Relaxed structures from a DFT study of interstitial H in amorphous In-Ga-Zn oxide (In:Ga:Zn = 1:2:1)

They can include metastable forms and reference structures, such as a clean host or a free molecule. Learned potentials proposed many of the starting structures, and made any amorphous part.

A periodic cell (Ga36In18O99Zn18), relaxed in r2SCAN:
171
Lattice="13.0268 0 0 0 13.0268 0 0 0 13.0268" pbc="T T T"
Ga 1.249 2.666 0.109
O 12.81 3.844 0.116
Ga 3.373 8.229 0.112
O 8.463 12.895 0.176
Ga 10.368 8.118 0.301
O 8.164 5.387 0.44
O 7.048 2.559 0.623
O 4.881 9.114 0.602
Ga 8.62 1.558 0.737
O 10.196 9.95 0.688
O 12.36 8.472 0.815
Ga 11.984 10.347 0.829
Ga 11.298 3.128 0.943
O 0.316 11.687 0.96
O 2.298 4.241 1.137
Ga 1.472 5.881 1.14
Zn 8.779 11.237 1.103
Ga 0.062 0.483 1.384
O 1.684 1.421 1.434
O 4.287 2.353 1.421
O 2.93 7.043 1.564
O 7.396 9.879 1.664
O 11.646 1.582 1.882
O 9.687 7.287 1.881
Ga 9.108 5.497 1.985
O 10.651 4.494 2.059
Ga 3.753 4.019 2.21
O 5.51 4.544 2.267
In 3.399 0.593 2.446
Zn 5.676 8.982 2.366
O 0.328 6.131 2.503
Ga 8.427 8.545 2.537
O 8.499 1.643 2.594
In 6.401 2.395 2.623
O 6.92 7.489 2.672
Zn 12.748 8.107 2.716
O 12.007 10.231 2.821
O 2.991 11.641 2.858
O 9.492 11.77 2.93
O 5.481 0.446 2.978
In 0.935 11.089 3.042
Ga 6.372 5.849 3.216
Ga 2.71 7.807 3.245
O 1.387 9.042 3.186
O 0.279 0.097 3.471
O 8.026 5.002 3.457
O 4.231 8.752 3.544
Ga 9.14 0.347 3.726
In 11.832 5.267 3.653
Zn 11.935 1.561 3.779
Ga 10.509 10.534 3.851
O 3.205 4.005 4.007
O 9.426 9.011 4.034
O 12.613 3.369 4.162
O 2.83 1.381 4.312
Zn 1.539 3.068 4.308
O 12.075 7.304 4.414
Ga 6.021 12.594 4.488
In 3.488 10.361 4.574
O 6.097 2.795 4.671
O 5.441 6.231 4.709
O 10.595 0.683 4.799
O 2.305 6.888 4.821
O 5.54 10.886 4.823
O 7.725 0.188 4.898
Zn 4.284 2.394 5.149
Zn 3.658 5.51 5.134
O 10.198 5.523 5.066
Zn 10.269 7.525 5.219
O 1.607 11.136 5.167
Ga 8.581 4.676 5.274
In 1.389 0.207 5.387
Ga 0.552 7.034 5.54
O 11.115 10.947 5.564
O 8.656 2.9 5.682
Ga 7.156 1.755 5.841
O 5.479 0.515 6.03
O 0.988 2.252 6.058
Zn 12.409 3.506 6.159
O 0.334 5.323 6.192
Ga 6.052 6.439 6.427
O 3.736 9.24 6.425
Ga 11.172 12.989 6.416
O 0.408 8.481 6.605
In 6.015 9.924 6.634
O 7.529 5.38 6.691
In 0.202 10.496 6.689
O 12.94 12.599 6.833
O 9.635 8.226 6.897
O 4.358 5.783 7.005
O 3.971 2.452 7.108
O 7.827 10.889 7.058
O 11.261 1.762 7.151
Zn 3.216 7.428 7.181
In 9.9 10.242 7.171
O 2.613 0.238 7.313
O 6.29 8.007 7.34
Zn 9.438 2.4 7.381
Ga 4.418 0.593 7.488
Ga 2.109 2.232 7.517
O 7.687 1.249 7.639
O 10.01 12.32 7.72
Ga 8.173 12.502 7.925
O 12.283 3.935 8.12
Ga 0.751 5.157 8.09
O 1.653 6.778 8.147
O 2.176 3.93 8.205
Ga 3.381 9.932 8.164
O 4.944 10.939 8.172
Zn 4.26 4.239 8.268
O 11.832 9.948 8.26
O 1.729 10.645 8.296
Zn 13.003 8.103 8.526
O 11.552 6.755 8.618
Ga 9.983 7.68 8.615
Ga 12.276 2.149 8.668
O 9.279 3.712 8.74
O 5.996 3.498 8.886
In 7.504 4.946 8.942
Zn 10.794 5.001 8.916
O 0.996 1.64 8.966
O 3.724 8.322 9.047
In 1.468 12.575 9.038
O 4.896 0.455 9.227
Zn 5.66 7.948 9.279
O 8.876 6.502 9.466
O 9.721 9.318 9.631
Zn 6.081 11.05 9.726
O 7.648 12.184 9.652
In 6.495 1.721 9.788
O 3.573 5.088 10.008
O 6.176 6.261 10.034
O 0.763 5.138 10.111
O 11.333 1.825 10.178
Zn 2.126 3.752 10.246
In 2.305 6.929 10.186
In 11.46 10.661 10.182
O 12.856 12.25 10.209
O 0.615 8.152 10.39
O 6.587 9.223 10.441
In 9.6 2.881 10.789
O 8.188 1.368 10.895
O 10.727 4.635 10.884
Ga 8.398 9.208 10.898
O 2.501 12.365 10.928
Ga 4.23 12.94 10.978
O 7.918 4.265 11.101
Ga 4.857 5.691 11.14
Ga 11.914 0.435 11.236
O 10.44 12.278 11.19
Ga 8.582 12.544 11.325
In 9.157 6.047 11.549
O 5.27 11.538 11.457
O 5.082 1.442 11.586
In 12.47 5.432 11.671
O 3.799 7.105 11.744
O 2.555 2.763 11.839
O 12.534 10.173 11.94
O 8.143 10.748 11.928
Zn 1.35 11.181 12.03
O 11.04 6.864 12.18
O 8.701 8.002 12.235
Ga 0.407 8.428 12.219
O 5.239 4.341 12.368
O 1.002 6.58 12.542
O 12.951 1.115 12.581
Ga 4.281 2.723 12.577
In 6.263 10.099 12.565
Ga 7.062 4.124 12.738
O 1.996 9.36 12.677
O 9.898 2.586 12.92

A periodic cell (Ga36HIn18O99Zn18, charge +1), relaxed in r2SCAN:
172
Lattice="13.0268 0 0 0 13.0268 0 0 0 13.0268" pbc="T T T"
Ga 3.258 8.353 0.035
Ga 1.237 2.614 0.101
O 12.822 3.815 0.146
O 8.509 12.966 0.113
Ga 10.439 8.048 0.348
O 8.139 5.409 0.494
O 4.735 9.262 0.547
O 7 2.578 0.589
Ga 8.598 1.623 0.705
O 12.332 8.434 0.917
Ga 11.837 10.283 0.887
O 0.184 11.626 0.855
Ga 11.288 3.126 0.96
O 10.015 9.803 1.037
Ga 1.464 5.923 1.115
Zn 8.74 11.316 1.05
O 2.33 4.302 1.152
Ga 0.03 0.44 1.366
O 1.68 1.355 1.396
O 4.282 2.396 1.441
O 2.855 7.167 1.488
O 7.258 9.987 1.544
O 11.621 1.557 1.856
Ga 9.14 5.527 2.003
O 9.681 7.309 1.962
O 10.636 4.461 2.117
Ga 3.776 4.07 2.235
O 5.552 4.59 2.33
Ga 8.388 8.645 2.256
Zn 5.585 8.996 2.281
In 3.372 0.593 2.457
O 0.352 6.152 2.518
O 6.897 7.551 2.516
O 8.468 1.731 2.564
In 6.352 2.391 2.602
Zn 12.688 8.079 2.82
O 2.955 11.623 2.833
O 9.513 11.921 2.835
O 5.453 0.424 2.948
O 11.978 10.236 2.86
In 0.918 11.067 3.017
Ga 6.456 5.929 3.222
Ga 2.685 7.832 3.204
O 1.321 9.026 3.28
O 0.254 0.053 3.414
O 4.2 8.767 3.521
O 8.157 5.193 3.595
In 11.89 5.204 3.631
Ga 9.117 0.454 3.705
Zn 11.958 1.552 3.751
Ga 10.487 10.715 3.803
O 9.114 9.355 3.9
O 3.235 4.019 4.039
O 12.658 3.33 4.132
O 2.792 1.381 4.317
Zn 1.553 3.131 4.419
O 12.059 7.149 4.519
Ga 6.004 12.574 4.457
H 9.191 8.721 4.631
In 3.464 10.361 4.577
O 6.057 2.778 4.651
O 5.543 6.324 4.728
O 10.597 0.701 4.773
O 2.377 6.871 4.774
O 5.51 10.876 4.823
O 7.704 0.188 4.856
Zn 4.25 2.398 5.146
Zn 3.778 5.541 5.1
O 1.586 11.149 5.165
In 1.352 0.217 5.387
Ga 8.663 4.633 5.353
O 10.489 5.049 5.425
Ga 0.681 6.992 5.52
O 11.068 10.968 5.532
O 8.592 2.844 5.679
Ga 7.091 1.725 5.829
O 5.458 0.487 6.009
O 0.932 2.242 6.097
Zn 12.198 3.575 6.114
Zn 10.909 6.89 6.118
O 0.415 5.277 6.169
O 3.717 9.223 6.429
Ga 11.144 13.017 6.405
Ga 6.129 6.455 6.46
O 0.296 8.445 6.548
In 5.988 9.92 6.634
O 7.626 5.424 6.738
O 9.561 8.216 6.738
In 0.187 10.482 6.659
O 12.901 12.582 6.834
O 4.417 5.774 6.998
O 7.811 10.882 7.014
O 11.212 1.788 7.138
O 3.946 2.428 7.101
In 9.875 10.248 7.131
Zn 3.282 7.393 7.236
O 2.6 0.205 7.336
Zn 9.368 2.364 7.386
O 6.302 8.022 7.399
Ga 4.407 0.579 7.476
Ga 2.079 2.175 7.533
O 7.633 1.223 7.639
O 9.987 12.327 7.695
Ga 8.15 12.484 7.91
O 12.283 3.952 8.11
Ga 0.802 5.096 8.055
O 1.629 6.771 8.109
O 11.349 6.771 8.146
Ga 3.353 9.928 8.156
O 11.788 9.947 8.229
O 4.92 10.924 8.183
O 2.187 3.859 8.265
Zn 4.245 4.23 8.258
O 1.683 10.611 8.293
Ga 9.759 7.718 8.527
Zn 12.928 8.075 8.464
Ga 12.255 2.163 8.634
O 9.24 3.692 8.732
Zn 10.748 5.008 8.826
O 5.984 3.533 8.861
O 0.934 1.556 8.962
In 7.482 4.957 8.992
O 3.691 8.325 9.057
In 1.448 12.529 9.07
O 4.955 0.457 9.197
Zn 5.635 7.981 9.332
O 8.894 6.47 9.491
O 9.593 9.326 9.52
O 7.685 12.111 9.634
In 6.51 1.765 9.747
Zn 6.06 11.075 9.725
O 3.566 5.147 9.992
O 0.763 5.152 10.095
O 6.182 6.304 10.098
O 11.364 1.772 10.168
In 2.219 6.95 10.178
In 11.395 10.6 10.161
Zn 2.16 3.793 10.287
O 0.435 8.094 10.337
O 6.558 9.25 10.515
O 13.011 12.014 10.514
O 8.214 1.371 10.812
In 9.633 2.878 10.76
O 10.763 4.65 10.758
Ga 8.383 9.235 10.92
O 2.564 12.436 10.9
Ga 4.269 0.008 10.952
O 7.931 4.274 11.13
O 10.452 12.28 11.094
Ga 11.946 0.383 11.231
Ga 4.81 5.766 11.16
Ga 8.595 12.559 11.271
O 5.087 1.559 11.532
O 5.338 11.665 11.458
In 9.183 5.999 11.591
In 12.481 5.345 11.686
O 3.713 7.178 11.716
O 2.555 2.79 11.861
O 11.947 9.807 11.985
O 8.194 10.77 11.952
Zn 1.337 11.313 12.012
O 8.869 8.007 12.178
Ga 0.259 8.425 12.187
O 5.212 4.425 12.399
O 11 6.531 12.526
O 0.95 6.615 12.514
O 1.825 9.444 12.543
O 12.957 1.103 12.567
Ga 4.287 2.783 12.597
In 6.228 10.199 12.577
Ga 7.033 4.173 12.755
O 9.884 2.665 12.904

A periodic cell (Ga36HIn18O99Zn18, charge +1), relaxed in HSE06:
172
Lattice="13.0268 0 0 0 13.0268 0 0 0 13.0268" pbc="T T T"
Ga 3.261 8.364 0.021
O 12.824 3.769 0.113
O 8.523 12.962 0.098
Ga 10.431 8.062 0.338
O 8.158 5.391 0.496
O 4.744 9.266 0.523
O 7.005 2.577 0.593
Ga 8.593 1.613 0.7
O 12.329 8.435 0.903
Ga 11.859 10.281 0.879
O 0.194 11.621 0.874
Ga 11.288 3.124 0.958
O 10.045 9.824 0.989
Zn 8.742 11.306 1.044
Ga 1.502 5.937 1.121
O 2.411 4.365 1.157
Ga 0.031 0.417 1.398
O 1.68 1.323 1.351
O 4.278 2.391 1.455
O 2.847 7.224 1.49
O 7.263 9.967 1.529
O 11.644 1.565 1.853
O 9.665 7.316 1.936
Ga 9.149 5.528 2.006
O 10.657 4.479 2.104
Ga 3.798 4.072 2.261
O 5.577 4.568 2.345
Ga 8.356 8.62 2.253
Zn 5.566 8.977 2.26
In 3.354 0.589 2.456
O 0.348 6.148 2.496
O 6.875 7.532 2.509
O 8.454 1.7 2.556
In 6.344 2.357 2.591
Zn 12.696 8.071 2.804
O 9.5 11.904 2.838
O 5.43 0.409 2.949
O 11.978 10.239 2.854
O 2.937 11.632 2.854
In 0.912 11.064 3.04
Ga 6.465 5.911 3.231
Ga 2.68 7.862 3.209
O 1.307 9.034 3.297
O 0.257 0.054 3.417
O 4.19 8.799 3.523
O 8.179 5.216 3.605
In 11.909 5.205 3.625
Ga 9.106 0.433 3.703
Zn 11.952 1.56 3.752
Ga 10.482 10.697 3.79
O 9.111 9.332 3.878
O 12.661 3.34 4.142
O 3.252 4.012 4.062
O 2.782 1.374 4.312
Zn 1.56 3.125 4.425
O 12.074 7.134 4.52
Ga 5.985 12.587 4.469
O 6.061 2.745 4.63
H 9.174 8.715 4.618
In 3.467 10.377 4.593
O 5.556 6.318 4.732
O 7.689 0.185 4.849
O 10.586 0.7 4.762
O 2.371 6.872 4.757
O 5.494 10.897 4.859
Zn 4.252 2.392 5.147
Zn 3.78 5.559 5.1
O 1.593 11.155 5.178
In 1.357 0.215 5.393
Ga 8.672 4.644 5.364
O 10.495 5.053 5.42
Ga 0.688 6.999 5.526
O 11.046 10.954 5.517
O 8.581 2.862 5.693
Ga 7.1 1.723 5.823
O 5.45 0.501 6.019
O 0.937 2.235 6.096
Zn 12.2 3.599 6.12
Zn 10.916 6.89 6.123
O 0.419 5.292 6.188
O 3.71 9.234 6.436
Ga 11.135 13.018 6.391
Ga 6.134 6.46 6.461
O 0.304 8.453 6.552
In 5.99 9.934 6.648
O 7.629 5.434 6.745
In 0.198 10.486 6.677
O 9.572 8.22 6.756
O 12.889 12.573 6.79
O 4.425 5.783 6.997
O 7.816 10.876 7.023
O 11.2 1.783 7.139
O 3.937 2.44 7.103
In 9.88 10.248 7.115
Zn 3.297 7.399 7.258
O 2.606 0.221 7.352
Zn 9.355 2.366 7.399
O 6.287 8.034 7.386
Ga 4.408 0.608 7.489
Ga 2.069 2.176 7.537
O 7.638 1.213 7.625
O 9.984 12.319 7.672
Ga 8.155 12.482 7.908
O 12.284 3.948 8.117
Ga 0.807 5.095 8.066
O 1.637 6.766 8.117
O 11.347 6.769 8.156
Ga 3.357 9.933 8.158
O 11.782 9.953 8.226
O 4.927 10.914 8.197
O 2.181 3.85 8.28
Zn 4.249 4.237 8.259
O 1.697 10.637 8.292
Ga 9.767 7.72 8.54
Zn 12.931 8.061 8.465
Ga 12.241 2.159 8.627
O 9.241 3.693 8.751
O 0.912 1.542 8.947
O 5.996 3.536 8.876
Zn 10.758 5.005 8.857
In 7.49 4.956 9.006
O 3.69 8.334 9.063
In 1.469 12.538 9.086
O 4.959 0.47 9.208
Zn 5.641 7.985 9.333
O 8.903 6.464 9.497
O 9.608 9.311 9.55
O 7.692 12.113 9.63
Zn 6.066 11.084 9.738
In 6.492 1.781 9.778
O 3.566 5.153 9.995
O 0.752 5.163 10.103
O 6.173 6.297 10.086
O 11.353 1.776 10.166
In 2.224 6.954 10.176
In 11.404 10.586 10.157
Zn 2.158 3.818 10.296
O 0.456 8.091 10.337
O 6.56 9.254 10.521
O 13.006 12.02 10.484
O 8.206 1.377 10.803
In 9.626 2.882 10.771
O 10.765 4.64 10.789
Ga 8.381 9.232 10.93
O 2.562 12.449 10.911
Ga 4.268 0.017 10.965
O 7.937 4.284 11.143
O 10.445 12.263 11.06
Ga 11.925 0.364 11.194
Ga 4.811 5.766 11.162
Ga 8.594 12.556 11.261
O 5.053 1.581 11.542
O 5.336 11.678 11.468
In 9.188 6.003 11.593
In 12.487 5.343 11.704
O 3.708 7.174 11.713
O 2.531 2.79 11.86
O 8.177 10.771 11.947
O 12.012 9.84 11.971
Zn 1.319 11.303 12.009
O 8.848 8 12.185
Ga 0.269 8.416 12.184
O 5.214 4.423 12.395
O 0.946 6.608 12.525
O 11.015 6.588 12.458
O 1.831 9.44 12.529
O 12.932 1.047 12.555
Ga 4.253 2.802 12.621
In 6.226 10.207 12.569
Ga 7.033 4.171 12.763
O 9.884 2.651 12.912
Ga 1.159 2.485 13.021

A periodic cell (Ga36In18O99Zn18), relaxed in HSE06:
171
Lattice="13.0268 0 0 0 13.0268 0 0 0 13.0268" pbc="T T T"
Ga 1.242 2.66 0.117
O 12.805 3.833 0.115
Ga 3.373 8.227 0.103
O 8.482 12.898 0.157
Ga 10.369 8.112 0.303
O 8.171 5.379 0.44
O 7.047 2.56 0.623
O 4.882 9.115 0.576
Ga 8.615 1.554 0.73
O 10.206 9.946 0.674
O 12.359 8.472 0.808
Ga 11.988 10.341 0.827
Ga 11.292 3.129 0.943
O 0.302 11.687 0.969
Ga 1.47 5.886 1.149
Zn 8.78 11.228 1.092
O 2.293 4.246 1.167
Ga 0.06 0.481 1.378
O 1.684 1.409 1.427
O 4.28 2.349 1.422
O 2.916 7.064 1.562
O 7.394 9.873 1.659
O 11.658 1.588 1.877
O 9.672 7.291 1.877
Ga 9.11 5.501 1.984
O 10.647 4.493 2.065
Ga 3.754 4.009 2.223
O 5.505 4.538 2.271
Zn 5.663 8.971 2.345
In 3.381 0.587 2.456
O 0.307 6.131 2.493
Ga 8.412 8.54 2.536
O 8.481 1.616 2.582
In 6.39 2.364 2.609
O 6.906 7.485 2.661
Zn 12.744 8.108 2.719
O 12.002 10.233 2.818
O 2.972 11.648 2.871
O 9.485 11.759 2.929
O 5.458 0.434 2.973
In 0.922 11.096 3.05
Ga 6.371 5.843 3.21
Ga 2.696 7.831 3.238
O 1.373 9.057 3.18
O 0.286 0.102 3.479
O 8.031 5.026 3.462
O 4.212 8.779 3.53
In 11.83 5.266 3.649
Ga 9.131 0.332 3.72
Zn 11.934 1.565 3.775
Ga 10.502 10.522 3.844
O 3.214 3.997 4.019
O 9.421 9.001 4.025
O 12.613 3.38 4.171
O 2.825 1.373 4.314
Zn 1.542 3.063 4.315
O 12.082 7.288 4.425
Ga 6.002 12.603 4.492
O 6.099 2.767 4.644
In 3.481 10.367 4.583
O 5.451 6.233 4.705
O 10.586 0.681 4.787
O 2.291 6.891 4.795
O 7.709 0.185 4.88
O 5.516 10.904 4.852
Zn 4.284 2.393 5.149
Zn 3.658 5.535 5.116
O 10.198 5.52 5.059
Zn 10.268 7.522 5.226
O 1.608 11.138 5.172
Ga 8.58 4.686 5.274
In 1.391 0.202 5.39
Ga 0.555 7.035 5.55
O 11.104 10.936 5.553
O 8.641 2.914 5.688
Ga 7.163 1.749 5.826
O 5.472 0.529 6.03
O 0.992 2.246 6.059
Zn 12.425 3.518 6.166
O 0.351 5.329 6.216
Ga 6.053 6.444 6.422
O 3.727 9.249 6.429
Ga 11.17 12.991 6.401
O 0.412 8.485 6.612
In 6.021 9.937 6.639
O 7.529 5.392 6.692
In 0.212 10.496 6.702
O 12.934 12.589 6.803
O 9.646 8.238 6.912
O 4.36 5.79 6.993
O 11.252 1.76 7.149
O 3.961 2.463 7.108
O 7.834 10.888 7.052
Zn 3.23 7.432 7.206
In 9.91 10.247 7.158
O 2.621 0.25 7.328
O 6.275 8.019 7.322
Zn 9.425 2.4 7.384
Ga 4.421 0.623 7.491
Ga 2.098 2.226 7.523
O 7.693 1.235 7.62
O 10.011 12.315 7.694
Ga 8.182 12.497 7.922
O 12.287 3.93 8.127
Ga 0.761 5.15 8.106
O 2.171 3.91 8.233
O 1.659 6.772 8.159
Ga 3.389 9.936 8.163
O 4.962 10.914 8.189
Zn 4.258 4.251 8.263
O 11.831 9.965 8.264
O 1.744 10.664 8.292
Zn 12.999 8.091 8.529
O 11.541 6.763 8.626
Ga 9.978 7.689 8.629
Ga 12.261 2.145 8.663
O 9.277 3.711 8.748
O 0.972 1.617 8.948
O 6.007 3.508 8.887
In 7.514 4.95 8.948
Zn 10.801 5.001 8.929
In 1.476 12.576 9.048
O 3.725 8.329 9.052
O 4.932 0.455 9.219
Zn 5.67 7.956 9.277
O 8.884 6.494 9.475
O 7.692 12.149 9.647
O 9.736 9.311 9.656
Zn 6.105 11.052 9.734
In 6.487 1.751 9.802
O 3.575 5.099 10.005
O 6.17 6.256 10.019
O 0.758 5.147 10.124
O 11.326 1.818 10.177
In 2.307 6.936 10.184
In 11.47 10.662 10.183
O 12.876 12.241 10.226
Zn 2.13 3.776 10.268
O 0.626 8.147 10.396
O 6.597 9.221 10.457
In 9.6 2.88 10.79
O 8.187 1.367 10.863
O 10.732 4.625 10.89
Ga 8.407 9.21 10.913
O 2.522 12.366 10.915
Ga 4.245 12.944 10.966
O 7.924 4.266 11.109
Ga 4.859 5.694 11.134
Ga 11.921 0.433 11.229
O 10.451 12.275 11.173
Ga 8.596 12.54 11.313
O 5.289 11.558 11.461
O 5.064 1.464 11.567
In 9.168 6.037 11.552
In 12.47 5.424 11.684
O 3.791 7.096 11.742
O 2.551 2.783 11.86
O 12.538 10.165 11.934
O 8.136 10.746 11.938
Zn 1.355 11.171 12.013
O 11.035 6.824 12.219
O 8.723 7.989 12.225
Ga 0.413 8.424 12.222
O 5.245 4.344 12.36
O 12.948 1.112 12.579
Ga 4.278 2.731 12.585
O 0.992 6.575 12.554
In 6.258 10.106 12.555
Ga 7.064 4.126 12.741
O 2.002 9.356 12.665
O 9.893 2.584 12.922

A periodic cell (Ga36In18O99Zn18), relaxed in r2SCAN:
171
Lattice="13.0268 0 0 0 13.0268 0 0 0 13.0268" pbc="T T T"
Ga 1.255 2.678 0.134
O 12.812 3.846 0.139
Ga 3.354 8.243 0.05
O 8.46 12.952 0.148
Ga 10.363 8.116 0.36
O 8.135 5.415 0.524
O 7.012 2.558 0.599
O 4.828 9.147 0.574
O 10.192 9.977 0.642
Ga 8.616 1.607 0.724
O 12.356 8.492 0.755
Ga 11.976 10.364 0.754
O 0.304 11.678 0.935
Ga 11.284 3.162 0.969
Ga 1.458 5.907 1.123
Zn 8.785 11.279 1.073
O 2.292 4.267 1.191
Ga 0.038 0.478 1.353
O 1.673 1.401 1.419
O 4.285 2.377 1.436
O 2.911 7.077 1.51
O 7.329 9.958 1.613
O 11.641 1.6 1.868
Ga 9.138 5.602 2.022
O 9.68 7.397 1.988
O 10.632 4.52 2.103
Ga 3.783 4.051 2.229
O 5.558 4.566 2.323
Zn 5.634 8.993 2.329
In 3.369 0.586 2.452
O 0.29 6.21 2.464
O 8.489 1.725 2.582
In 6.37 2.361 2.605
O 6.901 7.526 2.624
Ga 8.369 8.655 2.6
Zn 12.662 8.135 2.747
O 11.995 10.167 2.773
O 9.654 11.966 2.764
O 5.456 0.408 2.948
O 2.959 11.629 2.853
In 0.907 11.071 3.023
Ga 2.698 7.821 3.19
O 1.34 9.018 3.225
Ga 6.446 5.885 3.257
O 0.253 0.072 3.444
O 4.206 8.762 3.524
O 8.164 5.183 3.606
In 11.876 5.241 3.635
Ga 9.158 0.423 3.694
Ga 10.491 10.629 3.736
Zn 11.951 1.559 3.765
O 3.24 4.006 4.032
O 9.188 9.389 4.032
O 12.653 3.36 4.112
O 2.807 1.381 4.313
Zn 1.549 3.112 4.373
O 12.047 7.18 4.519
Ga 6.014 12.553 4.453
In 3.45 10.347 4.58
O 6.085 2.752 4.65
O 5.513 6.265 4.749
O 2.358 6.842 4.734
O 7.724 0.154 4.832
O 10.589 0.741 4.812
O 5.498 10.864 4.823
Zn 4.269 2.403 5.125
Zn 3.737 5.524 5.13
O 1.576 11.134 5.159
In 1.35 0.211 5.368
Ga 8.665 4.625 5.367
O 10.48 5.07 5.426
Ga 0.665 7.004 5.489
O 11.161 11.005 5.456
O 8.603 2.838 5.705
Ga 7.126 1.69 5.826
O 5.489 0.467 6.015
O 0.921 2.249 6.061
Zn 12.225 3.603 6.099
Zn 10.83 6.939 6.088
O 0.422 5.294 6.155
O 3.711 9.207 6.436
Ga 11.162 12.994 6.414
Ga 6.113 6.433 6.47
O 0.397 8.451 6.543
In 5.967 9.894 6.629
O 7.602 5.391 6.745
In 0.164 10.477 6.655
In 9.828 10.183 6.85
O 12.931 12.589 6.846
O 9.527 8.162 6.874
O 4.401 5.761 7.018
O 7.785 10.846 7.031
O 3.967 2.43 7.081
O 11.211 1.735 7.195
O 2.6 0.224 7.278
Zn 3.275 7.385 7.264
Zn 9.385 2.348 7.409
O 6.269 8.002 7.397
Ga 4.404 0.578 7.456
Ga 2.091 2.223 7.478
O 7.667 1.18 7.635
O 9.99 12.212 7.644
Ga 8.175 12.433 7.925
Ga 0.785 5.111 8.045
O 12.273 3.951 8.08
O 1.635 6.765 8.143
O 2.204 3.909 8.188
O 11.4 6.758 8.164
Ga 3.342 9.913 8.17
O 11.749 9.869 8.165
O 4.914 10.905 8.188
Zn 4.274 4.206 8.27
O 1.681 10.611 8.29
Zn 12.958 8.078 8.452
Ga 9.875 7.765 8.642
Ga 12.277 2.171 8.652
O 9.247 3.7 8.737
Zn 10.756 5.017 8.835
O 6.006 3.485 8.899
O 1 1.659 8.956
In 7.501 4.947 8.987
In 1.431 12.574 8.973
O 3.685 8.312 9.08
O 4.872 0.449 9.2
Zn 5.634 7.966 9.336
O 8.908 6.497 9.511
In 6.502 1.677 9.748
O 9.725 9.299 9.729
Zn 6.054 11.035 9.739
O 7.616 12.184 9.652
O 3.559 5.055 10.005
O 6.165 6.26 10.045
O 0.749 5.091 10.093
In 11.415 10.685 10.073
O 12.795 12.275 10.104
O 11.355 1.873 10.188
Zn 2.117 3.701 10.23
In 2.232 6.871 10.204
O 0.424 7.997 10.351
O 6.578 9.229 10.493
In 9.615 2.915 10.781
O 10.749 4.687 10.778
O 8.207 1.392 10.851
O 2.461 12.376 10.873
Ga 4.189 12.957 10.946
Ga 8.383 9.23 10.976
Ga 4.835 5.676 11.133
O 10.424 12.291 11.144
Ga 11.904 0.438 11.202
O 7.931 4.299 11.155
Ga 8.578 12.575 11.309
O 5.223 11.557 11.45
O 5.059 1.447 11.56
In 9.16 6.034 11.602
In 12.467 5.405 11.679
O 3.768 7.091 11.709
O 2.556 2.784 11.866
O 12.531 10.197 11.851
O 8.124 10.793 11.946
Zn 1.331 11.186 11.965
Ga 0.372 8.436 12.164
O 8.748 7.998 12.263
O 5.229 4.362 12.395
O 1.006 6.577 12.503
O 10.977 6.633 12.485
O 12.942 1.095 12.556
Ga 4.295 2.725 12.582
O 1.98 9.348 12.551
In 6.236 10.184 12.613
Ga 7.051 4.16 12.787
O 9.883 2.667 12.922
